Relaxed crystal structures

Sc5In2Bi2 (Cmce), relaxed in r2SCAN+rVV10:
{"group": "Cmce", "cell": {"a": 14.816, "b": 7.724, "c": 7.727}, "sites": [["Sc", "4a", 0, 0, 0], ["Sc", "16g", 0.1316, 0.1667, 0.3341], ["In", "8f", 0, 0.1334, 0.6325], ["Bi", "8d", 0.2055, 0, 0]]}

Sr9Bi3N2 (P-3m1), relaxed in r2SCAN+rVV10:
{"group": "P-3m1", "cell": {"a": 7.443, "c": 9.118}, "sites": [["Sr", "3e", 0.5, 0, 0], ["Sr", "6i", 0.1729, 0.8271, 0.3244], ["Bi", "1a", 0, 0, 0], ["Bi", "2d", "1/3", "2/3", 0.666], ["N", "2d", "1/3", "2/3", 0.1684]]}

Sr5Si2Bi (I4/mcm), relaxed in r2SCAN+rVV10:
{"group": "I4/mcm", "cell": {"a": 8.274, "c": 15.66}, "sites": [["Sr", "4c", 0, 0, 0], ["Sr", "16l", 0.1709, 0.6709, 0.1389], ["Si", "8h", 0.3903, 0.8903, 0], ["Bi", "4a", 0, 0, 0.25]]}

Sr9Bi3N2 (P4/mmm), relaxed in r2SCAN+rVV10:
{"group": "P4/mmm", "cell": {"a": 5.227, "c": 15.947}, "sites": [["Sr", "2f", 0, 0.5, 0], ["Sr", "4i", 0, 0.5, 0.3392], ["Sr", "2g", 0, 0, 0.1817], ["Sr", "1b", 0, 0, 0.5], ["Bi", "2h", 0.5, 0.5, 0.1663], ["Bi", "1d", 0.5, 0.5, 0.5], ["N", "2g", 0, 0, 0.3358]]}
